Relaxed structures from a DFT study of cyclo[CH(SiCl2)CHCHCHCH] adsorbed on Si-terminated PtSi(011) (axes b < a < c)

They can include metastable forms and reference structures, such as a clean host or a free molecule. Learned potentials proposed many of the starting structures, and made any amorphous part.

A slab (C5Cl2H5Pt48Si49), relaxed in rev-vdW-DF2 with the first 48 atoms held:
109
Lattice="13.2958 0 0 -5.9615 11.8844 0 0 0 25" pbc="T T F"
Si 6.135 1.099 6
Si 12.101 1.52 6
Si 1.321 4.07 6
Si 7.286 4.491 6
Si -3.494 7.041 6
Si 2.472 7.462 6
Si 4.988 10.012 6
Si -2.342 10.433 6
Pt 3.877 0.831 6.859
Pt 8.06 2.352 6.859
Pt -0.938 3.802 6.859
Pt 3.245 5.323 6.859
Pt 7.544 6.773 6.859
Pt -1.569 8.294 6.859
Pt 2.729 9.744 6.859
Pt 6.912 11.265 6.859
Pt 10.164 0.376 7.21
Pt 1.167 1.826 7.21
Pt 5.35 3.347 7.21
Pt 9.648 4.797 7.21
Pt 0.535 6.318 7.21
Pt 4.834 7.768 7.21
Pt -4.279 9.289 7.21
Pt 0.019 10.739 7.21
Si 7.906 0.108 8.069
Si 10.422 2.658 8.069
Si 3.091 3.079 8.069
Si 5.607 5.629 8.069
Si -1.723 6.051 8.069
Si 0.793 8.601 8.069
Si 6.758 9.022 8.069
Si -4.021 11.572 8.069
Si 4.608 0.151 9.099
Si 7.124 2.701 9.099
Si -0.206 3.122 9.099
Si 2.31 5.672 9.099
Si 8.275 6.093 9.099
Si -2.505 8.643 9.099
Si 3.461 9.065 9.099
Si 5.977 11.615 9.099
Pt 0.567 0.984 9.958
Pt 4.866 2.433 9.958
Pt 9.049 3.955 9.958
Pt 0.051 5.405 9.958
Pt 4.234 6.926 9.958
Pt 8.533 8.376 9.958
Pt -0.58 9.897 9.958
Pt 3.719 11.347 9.958
Pt 11.178 1.968 10.247
Pt -3.269 10.892 10.238
Pt 6.954 0.469 10.264
Pt 2.131 3.443 10.289
Pt 6.361 4.938 10.266
Pt -2.677 6.41 10.259
Pt 1.549 7.907 10.259
Pt 5.802 9.373 10.267
Si 2.841 1.306 11.117
Si 8.938 1.652 11.101
Si -1.966 4.269 11.117
Si 4.133 4.606 11.133
Si 6.525 7.229 11.135
Si -0.676 7.57 11.115
Si 1.699 10.207 11.108
Si 7.754 10.593 11.118
Si -0.417 1.202 12.314
Si 5.534 1.662 12.278
Si 8.057 4.209 12.29
Si 0.744 4.57 12.308
Si 3.258 7.129 12.298
Si 9.219 7.567 12.291
Si -1.574 10.121 12.267
Si 4.397 10.509 12.262
Pt -3.935 9.904 12.904
Pt 10.516 0.955 12.964
Pt 0.931 6.895 13.037
Pt 0.394 11.342 13.023
Pt 1.538 2.362 13.145
Pt 5.751 3.963 13.051
Pt 10.037 5.393 13.058
Pt 5.238 8.329 13.065
Pt 3.603 0.424 13.175
Pt 7.834 1.904 13.186
Pt -1.238 3.382 13.19
Pt 3.035 4.835 13.225
Pt -1.774 7.827 13.19
Pt 2.441 9.306 13.173
Pt 7.28 6.399 13.26
Pt 6.656 10.849 13.384
Si 2.635 11.618 14.085
Si 1.414 0.053 14.25
Si 3.85 2.689 14.183
Si 9.777 3.13 14.158
Si -0.971 5.671 14.159
Si 4.978 6.092 14.171
Si 7.577 8.71 14.172
Si 0.171 9.067 14.153
Si 6.077 11.055 15.695
H -3.077 8.22 16.096
C 8.069 9 16.061
C -3.731 9.092 16.136
C -4.451 11.342 16.144
C -3.307 10.374 16.177
H -2.26 10.684 16.159
Cl 11.779 1.094 16.479
Cl 4.485 9.947 16.476
C 7.64 10.431 16.519
H 7.624 8.204 16.676
H 1.615 0.335 16.798
H 7.528 10.424 17.619

A slab (C5Cl2H5Pt48Si49), relaxed in rev-vdW-DF2 with the first 48 atoms held:
109
Lattice="13.2958 0 0 -5.9615 11.8844 0 0 0 25" pbc="T T F"
Si 6.135 1.099 6
Si 12.101 1.52 6
Si 1.321 4.07 6
Si 7.286 4.491 6
Si -3.494 7.041 6
Si 2.472 7.462 6
Si 4.988 10.012 6
Si -2.342 10.433 6
Pt 3.877 0.831 6.859
Pt 8.06 2.352 6.859
Pt -0.938 3.802 6.859
Pt 3.245 5.323 6.859
Pt 7.544 6.773 6.859
Pt -1.569 8.294 6.859
Pt 2.729 9.744 6.859
Pt 6.912 11.265 6.859
Pt 10.164 0.376 7.21
Pt 1.167 1.826 7.21
Pt 5.35 3.347 7.21
Pt 9.648 4.797 7.21
Pt 0.535 6.318 7.21
Pt 4.834 7.768 7.21
Pt -4.279 9.289 7.21
Pt 0.019 10.739 7.21
Si 7.906 0.108 8.069
Si 10.422 2.658 8.069
Si 3.091 3.079 8.069
Si 5.607 5.629 8.069
Si -1.723 6.051 8.069
Si 0.793 8.601 8.069
Si 6.758 9.022 8.069
Si -4.021 11.572 8.069
Si 4.608 0.151 9.099
Si 7.124 2.701 9.099
Si -0.206 3.122 9.099
Si 2.31 5.672 9.099
Si 8.275 6.093 9.099
Si -2.505 8.643 9.099
Si 3.461 9.065 9.099
Si 5.977 11.615 9.099
Pt 0.567 0.984 9.958
Pt 4.866 2.433 9.958
Pt 9.049 3.955 9.958
Pt 0.051 5.405 9.958
Pt 4.234 6.926 9.958
Pt 8.533 8.376 9.958
Pt -0.58 9.897 9.958
Pt 3.719 11.347 9.958
Pt 1.576 7.911 10.22
Pt 5.801 9.384 10.248
Pt 6.95 0.452 10.303
Pt 11.173 1.969 10.289
Pt 2.131 3.437 10.261
Pt 6.36 4.945 10.267
Pt -2.691 6.395 10.259
Pt -3.274 10.887 10.26
Si -0.704 7.614 10.978
Si 2.836 1.3 11.132
Si 8.927 1.66 11.12
Si 4.13 4.594 11.122
Si 6.514 7.242 11.12
Si 7.782 10.564 11.115
Si -1.979 4.264 11.168
Si 1.723 10.19 11.16
Si -0.468 1.255 12.307
Si 5.535 1.602 12.291
Si 8.069 4.197 12.296
Si 0.7 4.572 12.32
Si 3.243 7.131 12.259
Si 9.125 7.579 12.272
Si -1.614 10.15 12.275
Si 4.384 10.559 12.275
Pt 0.892 6.916 12.816
Pt 5.738 3.928 13.028
Pt -1.869 7.847 13.01
Pt 5.192 8.365 12.976
Pt -3.944 9.903 13.023
Pt 10.51 0.98 13.092
Pt 1.526 2.414 13.072
Pt 10.019 5.394 13.119
Pt 0.35 11.265 13.139
Pt 3.567 0.429 13.218
Pt 7.82 1.916 13.228
Pt 3.01 4.843 13.195
Pt 7.227 6.363 13.219
Pt 6.664 10.824 13.2
Pt -1.24 3.455 13.314
Pt 2.44 9.331 13.406
Si -0.97 5.892 14.141
Si 4.957 6.066 14.142
Si 0.082 8.874 14.1
Si 2.62 11.68 14.077
Si 1.274 0.157 14.172
Si 3.832 2.714 14.181
Si 9.753 3.176 14.213
Si 7.453 8.67 14.173
Si 2.723 8.997 15.716
C -0.509 6.615 15.915
C -0.074 8.149 15.912
H -0.844 8.744 16.427
Cl 2.7 11.259 16.36
H -1.439 6.483 16.502
C 0.644 5.925 16.562
H 0.681 4.84 16.677
C 1.276 8.205 16.698
Cl 4.465 8.511 16.744
C 1.605 6.762 16.977
H 2.528 6.457 17.47
H 1.18 8.784 17.637

A slab (C5Cl2H5Pt48Si49), relaxed in rev-vdW-DF2 with the first 48 atoms held:
109
Lattice="13.2958 0 0 -5.9615 11.8844 0 0 0 25" pbc="T T F"
Si 6.135 1.099 6
Si 12.101 1.52 6
Si 1.321 4.07 6
Si 7.286 4.491 6
Si -3.494 7.041 6
Si 2.472 7.462 6
Si 4.988 10.012 6
Si -2.342 10.433 6
Pt 3.877 0.831 6.859
Pt 8.06 2.352 6.859
Pt -0.938 3.802 6.859
Pt 3.245 5.323 6.859
Pt 7.544 6.773 6.859
Pt -1.569 8.294 6.859
Pt 2.729 9.744 6.859
Pt 6.912 11.265 6.859
Pt 10.164 0.376 7.21
Pt 1.167 1.826 7.21
Pt 5.35 3.347 7.21
Pt 9.648 4.797 7.21
Pt 0.535 6.318 7.21
Pt 4.834 7.768 7.21
Pt -4.279 9.289 7.21
Pt 0.019 10.739 7.21
Si 7.906 0.108 8.069
Si 10.422 2.658 8.069
Si 3.091 3.079 8.069
Si 5.607 5.629 8.069
Si -1.723 6.051 8.069
Si 0.793 8.601 8.069
Si 6.758 9.022 8.069
Si -4.021 11.572 8.069
Si 4.608 0.151 9.099
Si 7.124 2.701 9.099
Si -0.206 3.122 9.099
Si 2.31 5.672 9.099
Si 8.275 6.093 9.099
Si -2.505 8.643 9.099
Si 3.461 9.065 9.099
Si 5.977 11.615 9.099
Pt 0.567 0.984 9.958
Pt 4.866 2.433 9.958
Pt 9.049 3.955 9.958
Pt 0.051 5.405 9.958
Pt 4.234 6.926 9.958
Pt 8.533 8.376 9.958
Pt -0.58 9.897 9.958
Pt 3.719 11.347 9.958
Pt 11.168 1.977 10.249
Pt -2.684 6.409 10.248
Pt 5.786 9.363 10.232
Pt 6.949 0.473 10.258
Pt 2.139 3.436 10.28
Pt 6.365 4.944 10.266
Pt 1.551 7.914 10.267
Pt -3.269 10.856 10.374
Si 7.756 10.576 11.014
Si 2.853 1.302 11.138
Si 8.93 1.652 11.112
Si -1.968 4.275 11.119
Si 4.131 4.617 11.126
Si 6.531 7.233 11.127
Si -0.682 7.573 11.089
Si 1.7 10.218 11.117
Si -0.439 1.256 12.271
Si 5.543 1.694 12.29
Si 8.055 4.227 12.3
Si 0.725 4.614 12.288
Si 3.24 7.159 12.294
Si 9.218 7.605 12.308
Si -1.559 10.167 12.253
Si 4.368 10.571 12.264
Pt 10.526 1.011 12.997
Pt 10.04 5.415 13.045
Pt 0.921 6.929 13.034
Pt 5.221 8.371 13.011
Pt 0.395 11.376 13.025
Pt 1.536 2.413 13.104
Pt 5.741 4.001 13.051
Pt 6.71 10.82 13.08
Pt 3.62 0.481 13.234
Pt 7.827 1.926 13.2
Pt -1.234 3.409 13.207
Pt 3.014 4.866 13.207
Pt -1.751 7.858 13.169
Pt 2.447 9.346 13.195
Pt 7.269 6.424 13.264
Pt -3.813 9.887 13.319
Si 1.282 0.187 14.124
Si 0.197 9.105 14.116
Si 3.844 2.76 14.197
Si 9.778 3.148 14.165
Si -0.969 5.686 14.163
Si 4.958 6.134 14.17
Si 7.4 8.724 14.199
Si 2.668 11.655 14.158
Si -3.282 9.675 15.626
H 11.86 0.643 15.824
H 5.074 10.065 15.895
C 6.55 11.657 15.92
C 6.119 10.37 15.96
C -5.247 11.754 15.972
C 7.259 9.397 16.057
Cl -3.077 7.748 16.418
C -4.843 10.322 16.437
Cl -1.685 10.751 16.436
H 1.1 0.66 16.633
H 7.106 8.569 16.763
H -4.719 10.324 17.536

A slab (C5Cl2H5Pt48Si49), relaxed in rev-vdW-DF2 with the first 48 atoms held:
109
Lattice="13.2958 0 0 -5.9615 11.8844 0 0 0 25" pbc="T T F"
Si 6.135 1.099 6
Si 12.101 1.52 6
Si 1.321 4.07 6
Si 7.286 4.491 6
Si -3.494 7.041 6
Si 2.472 7.462 6
Si 4.988 10.012 6
Si -2.342 10.433 6
Pt 3.877 0.831 6.859
Pt 8.06 2.352 6.859
Pt -0.938 3.802 6.859
Pt 3.245 5.323 6.859
Pt 7.544 6.773 6.859
Pt -1.569 8.294 6.859
Pt 2.729 9.744 6.859
Pt 6.912 11.265 6.859
Pt 10.164 0.376 7.21
Pt 1.167 1.826 7.21
Pt 5.35 3.347 7.21
Pt 9.648 4.797 7.21
Pt 0.535 6.318 7.21
Pt 4.834 7.768 7.21
Pt -4.279 9.289 7.21
Pt 0.019 10.739 7.21
Si 7.906 0.108 8.069
Si 10.422 2.658 8.069
Si 3.091 3.079 8.069
Si 5.607 5.629 8.069
Si -1.723 6.051 8.069
Si 0.793 8.601 8.069
Si 6.758 9.022 8.069
Si -4.021 11.572 8.069
Si 4.608 0.151 9.099
Si 7.124 2.701 9.099
Si -0.206 3.122 9.099
Si 2.31 5.672 9.099
Si 8.275 6.093 9.099
Si -2.505 8.643 9.099
Si 3.461 9.065 9.099
Si 5.977 11.615 9.099
Pt 0.567 0.984 9.958
Pt 4.866 2.433 9.958
Pt 9.049 3.955 9.958
Pt 0.051 5.405 9.958
Pt 4.234 6.926 9.958
Pt 8.533 8.376 9.958
Pt -0.58 9.897 9.958
Pt 3.719 11.347 9.958
Pt 11.163 1.942 10.231
Pt 2.147 3.441 10.249
Pt 6.359 4.931 10.248
Pt 6.953 0.478 10.265
Pt 1.538 7.909 10.28
Pt 5.805 9.392 10.267
Pt -3.266 10.88 10.258
Pt -2.7 6.402 10.374
Si -1.932 4.247 11.014
Si 2.861 1.295 11.112
Si 8.925 1.653 11.127
Si 4.13 4.614 11.119
Si 6.501 7.243 11.089
Si -0.689 7.59 11.138
Si 1.701 10.22 11.126
Si 7.798 10.558 11.117
Si -0.417 1.216 12.264
Si 5.555 1.668 12.3
Si 8.053 4.222 12.308
Si 0.746 4.628 12.27
Si 3.226 7.173 12.288
Si 9.214 7.622 12.254
Si -1.544 10.171 12.29
Si 4.373 10.562 12.294
Pt 10.53 0.992 13.009
Pt 1.573 2.433 12.996
Pt 5.727 3.974 13.045
Pt 5.207 8.387 13.035
Pt -3.878 9.91 13.025
Pt -1.244 3.421 13.08
Pt 0.895 6.912 13.103
Pt 0.429 11.382 13.051
Pt 3.601 0.432 13.2
Pt 3.027 4.882 13.207
Pt 7.236 6.415 13.169
Pt -1.767 7.909 13.233
Pt 2.425 9.333 13.207
Pt 6.684 10.835 13.196
Pt 7.871 1.95 13.264
Pt 9.974 5.482 13.319
Si -0.98 5.687 14.122
Si 7.478 8.716 14.117
Si 1.315 0.183 14.158
Si 3.818 2.724 14.165
Si 9.867 3.098 14.197
Si 4.944 6.14 14.163
Si 0.17 9.13 14.197
Si 2.686 11.639 14.17
Si 9.55 5.861 15.627
H 0.646 3.456 15.813
H 12.109 1.617 15.883
C -0.424 3.65 15.91
C 11.915 2.689 15.951
C -1.007 5.034 15.968
C 10.534 3.272 16.053
C 10.828 4.753 16.436
Cl 7.736 5.182 16.419
Cl -3.497 7.77 16.436
H -0.471 5.73 16.631
H 9.864 2.764 16.761
H 10.779 4.862 17.534

A slab (C5Cl2H5Pt48Si49), relaxed in rev-vdW-DF2 with the first 48 atoms held:
109
Lattice="13.2958 0 0 -5.9615 11.8844 0 0 0 25" pbc="T T F"
Si 6.135 1.099 6
Si 12.101 1.52 6
Si 1.321 4.07 6
Si 7.286 4.491 6
Si -3.494 7.041 6
Si 2.472 7.462 6
Si 4.988 10.012 6
Si -2.342 10.433 6
Pt 3.877 0.831 6.859
Pt 8.06 2.352 6.859
Pt -0.938 3.802 6.859
Pt 3.245 5.323 6.859
Pt 7.544 6.773 6.859
Pt -1.569 8.294 6.859
Pt 2.729 9.744 6.859
Pt 6.912 11.265 6.859
Pt 10.164 0.376 7.21
Pt 1.167 1.826 7.21
Pt 5.35 3.347 7.21
Pt 9.648 4.797 7.21
Pt 0.535 6.318 7.21
Pt 4.834 7.768 7.21
Pt -4.279 9.289 7.21
Pt 0.019 10.739 7.21
Si 7.906 0.108 8.069
Si 10.422 2.658 8.069
Si 3.091 3.079 8.069
Si 5.607 5.629 8.069
Si -1.723 6.051 8.069
Si 0.793 8.601 8.069
Si 6.758 9.022 8.069
Si -4.021 11.572 8.069
Si 4.608 0.151 9.099
Si 7.124 2.701 9.099
Si -0.206 3.122 9.099
Si 2.31 5.672 9.099
Si 8.275 6.093 9.099
Si -2.505 8.643 9.099
Si 3.461 9.065 9.099
Si 5.977 11.615 9.099
Pt 0.567 0.984 9.958
Pt 4.866 2.433 9.958
Pt 9.049 3.955 9.958
Pt 0.051 5.405 9.958
Pt 4.234 6.926 9.958
Pt 8.533 8.376 9.958
Pt -0.58 9.897 9.958
Pt 3.719 11.347 9.958
Pt 6.951 0.471 10.247
Pt 2.13 3.455 10.229
Pt 11.163 1.964 10.267
Pt 6.367 4.935 10.294
Pt -2.668 6.399 10.275
Pt 1.542 7.914 10.264
Pt 5.804 9.382 10.263
Pt -3.271 10.869 10.257
Si 2.881 1.296 11.038
Si 8.924 1.654 11.133
Si 4.131 4.619 11.108
Si 6.503 7.246 11.136
Si -0.704 7.601 11.105
Si 1.688 10.22 11.12
Si 7.787 10.547 11.111
Si -1.964 4.246 11.201
Si 0.691 4.634 12.242
Si -0.51 1.227 12.27
Si 5.522 1.675 12.321
Si 8.005 4.213 12.31
Si 3.222 7.208 12.27
Si 9.167 7.582 12.292
Si -1.586 10.14 12.276
Si 4.357 10.581 12.293
Pt 1.521 2.407 12.874
Pt 10.512 1.021 13.047
Pt 10.025 5.4 13.044
Pt 0.877 6.949 13.019
Pt 5.188 8.398 13.048
Pt 0.384 11.366 13.026
Pt 3.572 0.439 13.127
Pt -3.937 9.894 13.071
Pt 7.813 1.933 13.223
Pt 5.645 3.943 13.154
Pt 2.978 4.923 13.155
Pt 7.205 6.363 13.226
Pt -1.821 7.896 13.2
Pt 2.403 9.355 13.204
Pt 6.666 10.822 13.195
Pt -1.154 3.434 13.496
Si 1.298 0.181 14.059
Si 3.613 2.766 14.13
Si -1.002 5.796 14.087
Si 9.747 3.173 14.212
Si 4.904 6.149 14.175
Si 7.464 8.666 14.155
Si 0.137 9.133 14.221
Si 2.636 11.647 14.175
Si 0.003 3.089 15.601
C 1.454 0.594 15.947
C 3.088 2.452 15.984
C 1.563 2.126 16.202
C 2.836 0.116 16.302
C 3.719 1.136 16.346
Cl 0.411 5.054 16.413
H -2.877 10.948 16.442
H 0.641 0.123 16.518
H 4.79 1.028 16.533
H 3.417 3.305 16.597
Cl 11.92 2.287 16.991
H 1.425 2.257 17.297
